Relaxed structures from a DFT study of S on C's site at the C core of the basal 90° Shockley partial in SiC (P63mc)

They can include metastable forms and reference structures, such as a clean host or a free molecule. Learned potentials proposed many of the starting structures, and made any amorphous part.

The defect in the dipole's cell (C447SSi448, charge -1, net moment 1 μB), relaxed in r2SCAN:
896
Lattice="19.5527 -20.1928 -1.5565 17.7566 20.1928 1.5522 0 0 12.3107" pbc="T T T"
C 17.564 -17.964 -0.027
Si 19.353 -17.338 -0.025
C 19.446 -15.445 -0.021
Si 15.935 -14.793 -0.019
Si 21.234 -14.817 -0.021
C 15.969 -12.905 -0.016
C 21.279 -12.916 -0.018
Si 14.206 -12.274 -0.014
Si 19.509 -12.284 -0.017
Si 24.853 -12.31 -0.017
C 14.208 -10.404 -0.013
C 19.521 -10.394 -0.016
C 24.866 -10.398 -0.015
Si 12.433 -9.793 -0.01
Si 17.743 -9.763 -0.014
Si 23.085 -9.755 -0.015
Si 28.433 -9.766 -0.014
C 12.421 -7.926 -0.011
C 17.725 -7.872 -0.013
C 23.078 -7.845 -0.014
C 28.441 -7.835 -0.01
Si 8.891 -7.349 -0.011
Si 14.178 -7.28 -0.011
Si 19.493 -7.239 -0.014
Si 24.86 -7.2 -0.012
Si 30.233 -7.21 -0.02
C 8.896 -5.499 -0.014
C 14.143 -5.408 -0.01
C 19.445 -5.351 -0.015
C 24.833 -5.287 -0.008
C 30.257 -5.292 -0.025
Si 10.655 -4.863 -0.008
Si 5.401 -4.829 -0.025
Si 15.884 -4.745 -0.013
Si 21.208 -4.706 -0.016
Si 32.076 -4.693 -0.018
Si 26.62 -4.62 0.026
C 10.647 -3.016 -0.004
C 5.473 -2.935 -0.027
C 15.794 -2.857 -0.013
C 21.1 -2.811 -0.02
C 32.154 -2.786 -0.025
Si 8.922 -2.405 -0.022
Si 3.76 -2.241 -0.013
Si 14.005 -2.245 -0.016
Si 19.28 -2.197 -0.018
Si 24.647 -2.116 0.005
Si 30.368 -2.11 -0.036
C 8.964 -0.586 -0.025
C 13.817 -0.361 -0.014
C 3.912 -0.335 -0.016
C 19.085 -0.312 -0.02
C 35.984 -0.304 -0.021
C 26.566 -2.686 0.085
Si 27.169 0.538 0.364
Si 25.082 0.536 1.396
C 20.208 -17.976 1.516
Si 22.014 -17.351 1.52
C 22.108 -15.458 1.52
C 16.8 -15.431 1.519
Si 18.578 -14.805 1.518
Si 23.91 -14.84 1.521
C 13.326 -12.883 1.525
C 18.621 -12.91 1.521
C 23.949 -12.932 1.522
Si 16.855 -12.279 1.522
Si 22.175 -12.291 1.522
C 11.552 -10.412 1.53
C 16.861 -10.397 1.524
C 22.191 -10.392 1.523
C 27.539 -10.412 1.525
Si 9.776 -9.807 1.532
Si 15.086 -9.774 1.527
Si 20.409 -9.759 1.524
Si 25.761 -9.756 1.524
C 9.771 -7.946 1.531
C 15.068 -7.894 1.527
C 20.395 -7.861 1.525
C 25.763 -7.833 1.526
Si 11.538 -7.327 1.529
Si 16.828 -7.254 1.526
Si 22.17 -7.225 1.525
Si 27.549 -7.191 1.532
C 6.255 -5.452 1.53
C 11.524 -5.474 1.529
C 16.783 -5.372 1.526
C 22.125 -5.331 1.525
C 27.557 -5.271 1.542
Si 8.049 -4.899 1.53
Si 13.256 -4.784 1.528
Si 18.535 -4.725 1.524
Si 23.896 -4.677 1.528
Si 29.382 -4.659 1.528
C 8.087 -3.049 1.531
C 2.873 -2.863 1.53
C 13.195 -2.9 1.528
C 18.431 -2.834 1.522
C 23.784 -2.782 1.529
C 29.451 -2.761 1.526
Si 6.357 -2.535 1.531
Si 11.425 -2.308 1.529
Si 16.629 -2.215 1.525
Si 21.948 -2.175 1.524
Si 33.105 -2.175 1.518
S 6.708 -0.39 1.531
C 11.258 -0.422 1.53
C 1.302 -0.314 1.529
C 16.442 -0.33 1.524
C 21.707 -0.292 1.521
C 33.341 -0.282 1.489
Si 9.443 0.195 1.532
Si 3.095 0.315 1.531
Si 14.626 0.284 1.527
Si 19.908 0.329 1.527
Si 35.137 0.337 1.508
Si 29.918 0.394 1.517
C 8.956 2.084 1.533
C 3.324 2.201 1.533
C 14.403 2.181 1.531
C 19.734 2.222 1.531
C 24.912 2.387 1.545
Si 10.764 2.746 1.533
Si 5.149 2.812 1.534
Si 16.165 2.822 1.531
Si 21.474 2.866 1.532
Si 31.851 2.895 1.536
C 5.236 4.706 1.536
C 10.688 4.655 1.535
C 16.077 4.715 1.535
C 21.401 4.751 1.54
C 31.917 4.78 1.537
Si 7.056 5.298 1.536
Si 12.473 5.309 1.536
Si 17.843 5.356 1.536
Si 23.149 5.405 1.548
Si 28.425 5.459 1.545
C 7.075 7.224 1.539
C 12.444 7.224 1.538
C 17.802 7.253 1.539
C 23.121 7.284 1.547
C 28.427 7.323 1.542
Si 10.654 7.846 1.539
Si 16.014 7.868 1.539
Si 21.343 7.889 1.543
C 10.657 9.768 1.541
C 16.007 9.765 1.54
C 21.329 9.767 1.543
C 26.645 9.775 1.546
Si 14.228 10.399 1.541
Si 19.557 10.396 1.541
Si 24.87 10.386 1.545
C 14.249 12.307 1.543
C 19.569 12.287 1.542
C 24.869 12.254 1.544
Si 16.037 12.928 1.542
Si 21.344 12.897 1.541
C 16.089 14.823 1.543
C 21.38 14.78 1.541
Si 17.883 15.449 1.542
C 17.988 17.347 1.542
Si 16.24 17.993 1.54
Si 27.66 -2.095 1.601
C 30.078 2.288 1.552
Si 26.662 2.993 1.596
C 26.665 4.847 1.57
Si 26.652 7.917 1.55
C 28.151 -0.241 1.732
Si 24.688 -2.12 3.037
C 30.81 -0.251 3.007
C 24.42 -0.237 2.993
Si 22.564 0.361 3.039
Si 32.55 0.36 3.042
C 17.56 -17.964 3.054
Si 19.35 -17.337 3.056
C 19.443 -15.445 3.058
Si 15.945 -14.78 3.059
Si 21.233 -14.816 3.059
C 15.975 -12.896 3.062
C 21.278 -12.915 3.06
Si 14.208 -12.275 3.065
Si 19.508 -12.284 3.061
Si 24.854 -12.311 3.061
C 14.208 -10.404 3.067
C 19.52 -10.394 3.063
C 24.867 -10.399 3.063
Si 12.434 -9.792 3.069
Si 17.742 -9.764 3.064
Si 23.085 -9.755 3.063
Si 28.433 -9.765 3.066
C 12.422 -7.925 3.069
C 17.724 -7.874 3.065
C 23.079 -7.845 3.064
C 28.441 -7.834 3.072
Si 8.891 -7.349 3.073
Si 14.178 -7.28 3.066
Si 19.492 -7.24 3.064
Si 24.86 -7.201 3.065
Si 30.233 -7.21 3.073
C 8.896 -5.499 3.075
C 14.143 -5.408 3.065
C 19.443 -5.352 3.064
C 24.835 -5.291 3.064
C 30.26 -5.292 3.079
Si 10.655 -4.863 3.067
Si 5.402 -4.829 3.085
Si 15.884 -4.745 3.065
Si 21.205 -4.708 3.064
Si 32.083 -4.7 3.068
Si 26.623 -4.623 3.071
C 10.647 -3.017 3.062
C 5.473 -2.935 3.088
C 15.795 -2.856 3.065
C 21.093 -2.816 3.062
C 32.174 -2.805 3.07
C 26.575 -2.69 3.073
Si 8.923 -2.406 3.084
Si 3.76 -2.241 3.074
Si 14.005 -2.245 3.071
Si 19.276 -2.198 3.063
Si 30.406 -2.114 3.063
C 8.968 -0.586 3.092
C 13.819 -0.36 3.071
C 3.913 -0.336 3.076
C 19.068 -0.315 3.059
C 35.967 -0.302 3.057
Si 11.976 0.217 3.091
Si 0.459 0.325 3.068
Si 17.267 0.31 3.065
C 11.693 2.122 3.078
C 6.036 2.172 3.072
C 17.082 2.205 3.068
C 22.36 2.248 3.073
C 32.701 2.255 3.068
C 27.524 2.378 3.142
Si 7.953 2.703 3.06
Si 13.471 2.784 3.076
Si 18.832 2.843 3.069
Si 24.073 2.931 3.095
Si 34.474 2.872 3.065
Si 29.273 3 3.087
C 7.95 4.632 3.066
C 13.387 4.685 3.075
C 18.747 4.732 3.074
C 24.033 4.802 3.097
C 29.298 4.851 3.078
Si 9.761 5.269 3.075
Si 15.163 5.335 3.076
Si 20.504 5.375 3.078
Si 25.784 5.446 3.105
Si 31.068 5.437 3.076
C 9.757 7.203 3.078
C 15.125 7.24 3.078
C 20.466 7.264 3.08
C 25.771 7.312 3.092
Si 7.978 7.857 3.079
Si 13.334 7.855 3.079
Si 18.685 7.878 3.078
Si 23.995 7.906 3.086
Si 29.311 7.92 3.082
C 13.332 9.765 3.08
C 18.672 9.766 3.08
C 23.984 9.771 3.083
Si 11.552 10.413 3.08
Si 16.898 10.398 3.079
Si 22.212 10.392 3.082
C 11.566 12.34 3.082
C 16.916 12.297 3.08
C 22.216 12.272 3.081
Si 13.363 12.947 3.08
Si 18.697 12.918 3.081
Si 23.992 12.867 3.082
C 13.406 14.849 3.079
C 18.747 14.809 3.081
Si 20.532 15.429 3.082
Si 15.214 15.465 3.08
C 15.315 17.364 3.078
Si 18.89 17.981 3.081
Si 5.653 0.34 3.234
Si 27.872 0.565 3.435
Si 29.962 0.541 4.465
C 20.21 -17.976 4.592
Si 22.018 -17.352 4.598
C 22.108 -15.456 4.596
C 16.797 -15.433 4.597
Si 18.576 -14.805 4.598
Si 23.91 -14.838 4.601
C 13.323 -12.89 4.604
C 18.62 -12.91 4.6
C 23.948 -12.93 4.599
Si 16.855 -12.278 4.602
Si 22.175 -12.289 4.599
C 11.552 -10.412 4.607
C 16.861 -10.397 4.604
C 22.19 -10.391 4.601
C 27.539 -10.413 4.602
Si 9.776 -9.808 4.611
Si 15.086 -9.772 4.605
Si 20.409 -9.758 4.601
Si 25.762 -9.755 4.602
C 9.771 -7.948 4.61
C 15.068 -7.891 4.606
C 20.396 -7.859 4.602
C 25.762 -7.831 4.605
Si 11.537 -7.323 4.609
Si 16.828 -7.253 4.604
Si 22.172 -7.222 4.602
Si 27.544 -7.182 4.611
C 6.257 -5.465 4.611
C 11.521 -5.467 4.61
C 16.782 -5.371 4.605
C 22.132 -5.326 4.602
C 27.535 -5.247 4.621
Si 8.027 -4.871 4.61
Si 13.259 -4.79 4.607
Si 18.534 -4.725 4.603
Si 23.908 -4.669 4.601
Si 29.337 -4.608 4.604
C 8.058 -3.019 4.606
C 2.87 -2.865 4.609
C 13.197 -2.919 4.607
C 18.428 -2.834 4.603
C 23.818 -2.767 4.592
C 29.334 -2.633 4.598
Si 6.38 -2.287 4.62
Si 11.42 -2.325 4.609
Si 16.627 -2.215 4.605
Si 21.96 -2.173 4.594
Si 33.116 -2.176 4.6
C 11.263 -0.505 4.603
C 6.543 -0.389 4.622
C 1.297 -0.315 4.608
C 16.441 -0.33 4.606
C 21.71 -0.292 4.569
C 33.343 -0.283 4.597
Si 8.44 0.197 4.613
Si 3.092 0.309 4.63
Si 14.627 0.283 4.611
Si 19.909 0.328 4.587
Si 35.137 0.338 4.604
Si 25.123 0.387 4.593
C 8.806 2.075 4.613
C 3.335 2.201 4.614
C 14.411 2.181 4.61
C 19.73 2.222 4.605
C 24.96 2.285 4.626
C 30.136 2.39 4.615
Si 10.701 2.664 4.611
Si 5.173 2.818 4.635
Si 16.169 2.822 4.609
Si 21.468 2.866 4.609
Si 31.885 2.938 4.609
C 10.659 4.613 4.613
C 5.241 4.709 4.619
C 16.079 4.715 4.613
C 21.398 4.753 4.616
C 26.663 4.834 4.646
C 31.937 4.809 4.613
Si 7.063 5.29 4.617
Si 12.455 5.288 4.613
Si 17.844 5.356 4.614
Si 23.143 5.418 4.624
Si 28.425 5.448 4.628
C 7.078 7.22 4.616
C 12.437 7.213 4.616
C 17.802 7.253 4.617
C 23.117 7.293 4.624
C 28.427 7.315 4.623
Si 10.652 7.847 4.617
Si 16.015 7.869 4.616
Si 21.341 7.892 4.62
Si 26.653 7.916 4.629
C 10.657 9.769 4.619
C 16.007 9.765 4.618
C 21.328 9.769 4.62
C 26.646 9.775 4.625
Si 14.229 10.401 4.618
Si 19.557 10.397 4.619
Si 24.87 10.385 4.622
C 14.248 12.309 4.619
C 19.569 12.288 4.62
C 24.869 12.254 4.621
Si 16.037 12.928 4.619
Si 21.344 12.897 4.621
C 16.088 14.823 4.619
C 21.381 14.78 4.622
Si 17.882 15.45 4.62
C 17.986 17.348 4.619
Si 16.235 17.994 4.618
Si 27.381 -2.066 4.667
Si 26.668 2.974 4.67
C 26.897 -0.234 4.793
C 17.563 -17.964 6.129
Si 19.352 -17.337 6.13
C 19.445 -15.444 6.135
Si 15.934 -14.793 6.137
Si 21.233 -14.816 6.135
C 15.969 -12.904 6.139
C 21.279 -12.915 6.137
Si 14.206 -12.274 6.141
Si 19.509 -12.283 6.138
Si 24.853 -12.307 6.138
C 14.208 -10.404 6.143
C 19.521 -10.393 6.14
C 24.866 -10.396 6.14
Si 12.433 -9.792 6.146
Si 17.743 -9.762 6.141
Si 23.085 -9.754 6.14
Si 28.433 -9.766 6.141
C 12.421 -7.925 6.147
C 17.725 -7.872 6.142
C 23.078 -7.844 6.142
C 28.441 -7.835 6.145
Si 8.889 -7.344 6.147
Si 14.177 -7.279 6.146
Si 19.493 -7.239 6.141
Si 24.86 -7.199 6.143
Si 30.233 -7.21 6.136
C 8.89 -5.495 6.145
C 14.142 -5.407 6.148
C 19.445 -5.351 6.141
C 24.833 -5.287 6.147
C 30.257 -5.292 6.13
Si 10.644 -4.853 6.149
Si 5.408 -4.806 6.145
Si 15.882 -4.744 6.144
Si 21.208 -4.706 6.14
Si 32.076 -4.693 6.138
C 10.627 -3.002 6.149
C 5.483 -2.928 6.138
C 15.79 -2.855 6.144
C 21.1 -2.811 6.135
C 32.154 -2.786 6.13
Si 3.776 -2.233 6.15
Si 13.998 -2.243 6.143
Si 19.28 -2.197 6.138
Si 30.368 -2.11 6.119
C 13.801 -0.359 6.144
C 3.945 -0.336 6.148
C 19.085 -0.312 6.136
C 24.241 -0.262 6.096
C 35.983 -0.304 6.136
C 30.63 -0.217 6.071
Si 11.946 0.219 6.133
Si 0.466 0.324 6.149
Si 17.274 0.311 6.143
Si 22.498 0.351 6.12
Si 32.481 0.371 6.114
C 11.689 2.124 6.143
C 17.084 2.206 6.148
C 22.351 2.247 6.144
C 32.688 2.256 6.146
Si 13.468 2.783 6.144
Si 18.834 2.842 6.148
Si 24.068 2.935 6.148
Si 34.469 2.87 6.147
Si 26.62 -4.62 6.182
C 26.567 -2.686 6.24
Si 8.89 -2.395 6.152
Si 24.647 -2.116 6.16
C 8.839 -0.579 6.164
Si 5.799 0.25 6.179
C 6.06 2.149 6.165
C 27.514 2.355 6.221
Si 7.945 2.704 6.171
Si 29.265 2.948 6.169
C 7.952 4.637 6.161
C 13.386 4.685 6.151
C 18.748 4.731 6.153
C 24.03 4.804 6.155
C 29.292 4.82 6.165
Si 9.761 5.27 6.153
Si 15.162 5.334 6.151
Si 20.505 5.374 6.156
Si 25.783 5.444 6.178
Si 31.061 5.426 6.154
C 9.758 7.205 6.154
C 15.126 7.239 6.154
C 20.466 7.264 6.158
C 25.771 7.31 6.169
Si 7.978 7.857 6.156
Si 13.334 7.854 6.153
Si 18.685 7.878 6.157
Si 23.995 7.905 6.164
Si 29.311 7.921 6.159
C 13.333 9.763 6.156
C 18.672 9.766 6.158
C 23.985 9.771 6.162
Si 11.554 10.409 6.158
Si 16.897 10.398 6.157
Si 22.212 10.391 6.16
C 11.572 12.329 6.16
C 16.915 12.297 6.158
C 22.216 12.271 6.159
Si 13.366 12.945 6.16
Si 18.696 12.918 6.159
Si 23.993 12.865 6.162
C 13.412 14.845 6.162
C 18.745 14.809 6.159
Si 20.53 15.431 6.163
Si 15.217 15.464 6.159
C 15.322 17.362 6.159
Si 18.89 17.98 6.161
Si 27.169 0.538 6.519
C 33.34 -0.282 7.644
Si 25.082 0.536 7.552
C 20.208 -17.976 7.669
Si 22.017 -17.352 7.666
C 22.107 -15.456 7.673
C 16.8 -15.431 7.674
Si 18.577 -14.804 7.673
Si 23.91 -14.838 7.67
C 13.326 -12.883 7.68
C 18.62 -12.91 7.676
C 23.948 -12.93 7.676
Si 16.855 -12.278 7.677
Si 22.175 -12.289 7.677
C 11.551 -10.412 7.686
C 16.861 -10.397 7.679
C 22.19 -10.391 7.679
C 27.539 -10.411 7.681
Si 9.775 -9.806 7.688
Si 15.086 -9.774 7.682
Si 20.408 -9.759 7.679
Si 25.762 -9.756 7.68
C 9.77 -7.945 7.686
C 15.069 -7.894 7.683
C 20.395 -7.861 7.68
C 25.763 -7.833 7.682
Si 11.536 -7.321 7.685
Si 16.828 -7.253 7.681
Si 22.17 -7.225 7.68
Si 27.549 -7.191 7.688
C 6.252 -5.46 7.685
C 11.518 -5.467 7.684
C 16.783 -5.371 7.681
C 22.125 -5.331 7.681
C 27.557 -5.27 7.698
Si 8.027 -4.878 7.686
Si 13.249 -4.779 7.683
Si 18.535 -4.724 7.68
Si 23.896 -4.677 7.683
Si 29.382 -4.659 7.683
C 8.058 -3.041 7.686
C 2.875 -2.867 7.685
C 13.181 -2.894 7.683
C 18.43 -2.833 7.678
C 23.784 -2.782 7.684
C 29.451 -2.761 7.682
Si 6.372 -2.321 7.686
Si 11.403 -2.296 7.685
Si 16.627 -2.214 7.68
Si 21.948 -2.175 7.68
Si 33.105 -2.175 7.673
C 6.484 -0.494 7.686
C 11.199 -0.414 7.685
C 1.308 -0.315 7.684
C 16.437 -0.329 7.679
C 21.708 -0.292 7.676
Si 9.331 0.205 7.687
Si 3.118 0.304 7.686
Si 14.617 0.285 7.683
Si 19.909 0.329 7.682
Si 35.135 0.337 7.663
Si 29.918 0.394 7.672
C 8.952 2.099 7.688
C 3.333 2.2 7.688
C 14.401 2.181 7.686
C 19.734 2.222 7.687
C 30.078 2.288 7.707
C 24.913 2.387 7.7
Si 10.757 2.743 7.688
Si 5.17 2.801 7.689
Si 16.164 2.822 7.686
Si 21.474 2.866 7.687
Si 31.851 2.895 7.691
C 5.239 4.705 7.691
C 10.688 4.656 7.691
C 16.076 4.715 7.69
C 21.401 4.751 7.695
C 26.666 4.847 7.726
C 31.917 4.78 7.692
Si 7.056 5.3 7.692
Si 12.471 5.309 7.691
Si 17.842 5.356 7.691
Si 23.149 5.405 7.703
Si 28.425 5.459 7.7
C 7.075 7.227 7.694
C 12.444 7.224 7.693
C 17.801 7.253 7.695
C 23.121 7.284 7.702
C 28.427 7.322 7.698
Si 10.654 7.846 7.694
Si 16.014 7.868 7.694
Si 21.343 7.889 7.698
Si 26.652 7.917 7.706
C 10.657 9.768 7.697
C 16.007 9.764 7.696
C 21.329 9.766 7.698
C 26.645 9.775 7.702
Si 14.228 10.399 7.696
Si 19.558 10.397 7.697
Si 24.87 10.386 7.701
C 14.249 12.307 7.698
C 19.57 12.288 7.697
C 24.869 12.253 7.7
Si 16.037 12.927 7.698
Si 21.346 12.901 7.698
C 16.089 14.822 7.698
C 21.385 14.783 7.698
Si 17.884 15.449 7.699
C 17.988 17.346 7.699
Si 16.241 17.993 7.697
Si 27.66 -2.095 7.756
Si 26.662 2.992 7.751
C 28.151 -0.241 7.887
C 24.42 -0.237 9.148
C 17.56 -17.964 9.209
Si 19.35 -17.337 9.208
C 19.443 -15.445 9.212
Si 15.945 -14.78 9.215
Si 21.233 -14.816 9.211
C 15.975 -12.896 9.217
C 21.278 -12.916 9.215
Si 14.207 -12.275 9.22
Si 19.508 -12.284 9.216
Si 24.854 -12.311 9.215
C 14.208 -10.404 9.222
C 19.52 -10.394 9.218
C 24.867 -10.399 9.218
Si 12.433 -9.791 9.223
Si 17.742 -9.764 9.219
Si 23.085 -9.755 9.218
Si 28.433 -9.765 9.221
C 12.421 -7.924 9.222
C 17.724 -7.874 9.22
C 23.079 -7.845 9.219
C 28.441 -7.834 9.228
Si 8.889 -7.344 9.225
Si 14.177 -7.279 9.22
Si 19.492 -7.24 9.219
Si 24.86 -7.201 9.22
Si 30.233 -7.21 9.228
C 8.89 -5.495 9.226
C 14.142 -5.406 9.218
C 19.443 -5.352 9.219
C 24.835 -5.291 9.22
C 30.259 -5.292 9.234
Si 10.644 -4.853 9.22
Si 5.409 -4.806 9.226
Si 15.882 -4.743 9.219
Si 21.206 -4.708 9.219
Si 32.082 -4.7 9.224
Si 26.623 -4.623 9.226
C 10.627 -3.003 9.22
C 5.484 -2.928 9.233
C 15.791 -2.855 9.219
C 21.093 -2.816 9.217
C 32.174 -2.805 9.226
C 26.575 -2.69 9.228
Si 8.891 -2.395 9.22
Si 3.777 -2.233 9.221
Si 13.999 -2.242 9.223
Si 19.276 -2.198 9.218
Si 24.688 -2.12 9.193
Si 30.406 -2.114 9.218
C 8.843 -0.579 9.211
C 13.804 -0.359 9.223
C 3.947 -0.336 9.223
C 19.068 -0.314 9.213
C 30.809 -0.251 9.163
C 35.966 -0.302 9.211
Si 11.947 0.218 9.238
Si 0.459 0.325 9.217
Si 5.8 0.25 9.193
Si 17.267 0.311 9.218
Si 22.564 0.361 9.195
Si 32.55 0.36 9.198
C 6.061 2.149 9.212
C 11.69 2.123 9.232
C 17.082 2.206 9.223
C 22.36 2.248 9.228
C 32.701 2.255 9.223
Si 7.946 2.704 9.207
Si 13.468 2.783 9.231
Si 18.832 2.844 9.224
Si 34.474 2.873 9.22
Si 29.273 2.999 9.242
C 7.952 4.637 9.221
C 13.386 4.685 9.23
C 18.747 4.732 9.229
C 29.298 4.851 9.234
Si 9.761 5.27 9.23
Si 15.162 5.335 9.231
Si 20.504 5.375 9.233
Si 31.068 5.437 9.232
C 9.758 7.204 9.233
C 15.125 7.24 9.233
C 20.466 7.264 9.236
C 25.771 7.312 9.248
Si 7.979 7.858 9.234
Si 13.333 7.855 9.234
Si 18.685 7.879 9.234
Si 23.995 7.906 9.241
Si 29.311 7.92 9.238
C 13.332 9.765 9.236
C 18.673 9.767 9.235
C 23.984 9.771 9.239
Si 11.552 10.413 9.236
Si 16.898 10.398 9.235
Si 22.212 10.392 9.237
C 11.566 12.34 9.238
C 16.916 12.297 9.236
C 22.216 12.271 9.237
Si 13.363 12.947 9.235
Si 18.697 12.919 9.236
Si 23.99 12.87 9.238
C 13.406 14.848 9.235
C 18.747 14.809 9.237
Si 20.534 15.432 9.237
Si 15.214 15.464 9.235
C 15.314 17.363 9.233
Si 18.897 17.981 9.237
C 27.524 2.377 9.297
Si 24.073 2.931 9.25
C 24.033 4.802 9.252
Si 25.784 5.446 9.26
Si 27.871 0.565 9.591
Si 29.962 0.541 10.62
C 20.21 -17.976 10.745
Si 22.015 -17.351 10.743
C 22.108 -15.457 10.749
Si 23.91 -14.84 10.749
C 23.818 -2.767 10.747
Si 21.96 -2.173 10.749
C 21.71 -0.293 10.724
Si 3.093 0.309 10.739
Si 19.909 0.328 10.742
Si 25.123 0.387 10.748
Si 5.173 2.818 10.742
C 16.798 -15.433 10.753
Si 18.577 -14.806 10.753
C 13.323 -12.89 10.759
C 18.62 -12.911 10.755
C 23.949 -12.932 10.753
Si 16.855 -12.278 10.757
Si 22.175 -12.291 10.754
C 11.552 -10.412 10.762
C 16.861 -10.397 10.759
C 22.191 -10.392 10.756
C 27.538 -10.413 10.758
Si 9.776 -9.808 10.765
Si 15.086 -9.772 10.759
Si 20.409 -9.758 10.757
Si 25.762 -9.756 10.758
C 9.771 -7.948 10.762
C 15.068 -7.891 10.76
C 20.396 -7.859 10.758
C 25.762 -7.832 10.76
Si 11.537 -7.323 10.761
Si 16.828 -7.253 10.759
Si 22.173 -7.222 10.758
Si 27.544 -7.182 10.766
C 6.257 -5.465 10.76
C 11.521 -5.467 10.759
C 16.782 -5.371 10.758
C 22.132 -5.326 10.757
C 27.535 -5.247 10.777
Si 8.027 -4.87 10.762
Si 13.258 -4.79 10.76
Si 18.534 -4.725 10.758
Si 23.908 -4.669 10.756
Si 29.337 -4.608 10.759
C 8.058 -3.019 10.766
C 2.87 -2.865 10.76
C 13.197 -2.919 10.76
C 18.428 -2.834 10.757
C 29.334 -2.633 10.754
Si 6.38 -2.287 10.753
Si 11.419 -2.324 10.76
Si 16.627 -2.215 10.758
Si 33.116 -2.176 10.755
Si 27.381 -2.066 10.823
C 11.262 -0.504 10.766
C 6.543 -0.389 10.751
C 1.298 -0.315 10.756
C 16.441 -0.33 10.758
C 33.343 -0.283 10.752
Si 8.441 0.196 10.763
Si 14.627 0.283 10.758
Si 35.137 0.338 10.758
C 8.806 2.074 10.764
C 3.335 2.201 10.761
C 14.411 2.181 10.764
C 19.73 2.221 10.76
C 24.96 2.285 10.782
C 30.136 2.39 10.77
Si 10.702 2.663 10.765
Si 16.169 2.822 10.764
Si 21.468 2.866 10.764
Si 31.885 2.938 10.765
Si 26.668 2.974 10.825
C 10.659 4.613 10.769
C 5.241 4.709 10.764
C 16.079 4.715 10.768
C 21.398 4.753 10.771
C 26.663 4.834 10.801
C 31.937 4.809 10.768
Si 7.063 5.29 10.767
Si 12.455 5.288 10.768
Si 17.844 5.356 10.769
Si 23.143 5.418 10.779
Si 28.425 5.448 10.783
C 7.078 7.22 10.772
C 12.437 7.213 10.771
C 17.803 7.253 10.772
C 23.117 7.292 10.779
C 28.426 7.315 10.778
Si 10.652 7.847 10.771
Si 16.015 7.869 10.772
Si 21.341 7.892 10.775
Si 26.653 7.916 10.784
C 10.657 9.769 10.774
C 16.007 9.765 10.773
C 21.328 9.768 10.775
C 26.646 9.774 10.779
Si 14.229 10.401 10.773
Si 19.557 10.398 10.774
Si 24.87 10.385 10.777
C 14.248 12.309 10.774
C 19.57 12.288 10.775
C 24.869 12.252 10.776
Si 16.037 12.928 10.774
Si 21.346 12.901 10.775
C 16.088 14.823 10.774
C 21.385 14.783 10.776
Si 17.883 15.45 10.774
C 17.986 17.347 10.773
Si 16.236 17.994 10.772
C 26.897 -0.234 10.949
Si 5.653 0.341 12.139
C 30.63 -0.217 12.227
C 24.241 -0.262 12.252
Si 11.974 0.217 12.279
Si 0.466 0.325 12.297
Si 17.274 0.311 12.296
Si 22.498 0.351 12.275
Si 32.481 0.371 12.27
C 11.693 2.121 12.298
C 6.035 2.172 12.305
C 17.084 2.205 12.303
C 22.351 2.247 12.299
C 32.689 2.256 12.302
Si 7.953 2.703 12.318
Si 13.471 2.784 12.299
Si 18.834 2.842 12.303
Si 24.067 2.935 12.304
Si 29.265 2.948 12.325
Si 34.469 2.87 12.302
C 7.95 4.632 12.317
C 13.387 4.685 12.306
C 18.748 4.731 12.308
C 24.03 4.804 12.311
C 29.292 4.82 12.32
Si 9.761 5.269 12.307
Si 15.163 5.335 12.306
Si 20.505 5.374 12.311
Si 25.783 5.444 12.334
Si 31.061 5.426 12.31
C 9.757 7.203 12.31
C 15.126 7.24 12.309
C 20.466 7.264 12.314
C 25.771 7.31 12.324
Si 7.978 7.856 12.311
Si 13.334 7.854 12.308
Si 18.685 7.878 12.312
Si 23.995 7.905 12.319
Si 29.311 7.921 12.314
C 13.333 9.763 12.311
C 18.672 9.766 12.313
C 23.985 9.771 12.317
Si 11.554 10.409 12.313
Si 16.897 10.398 12.312
Si 22.212 10.391 12.314
C 11.572 12.328 12.316
C 16.915 12.297 12.313
C 22.216 12.271 12.314
Si 13.366 12.945 12.315
Si 18.696 12.918 12.313
Si 23.993 12.865 12.313
C 13.412 14.845 12.317
C 18.745 14.809 12.313
Si 20.53 15.431 12.311
Si 15.217 15.464 12.314
C 15.322 17.362 12.314
Si 18.891 17.98 12.311
C 27.514 2.355 12.376
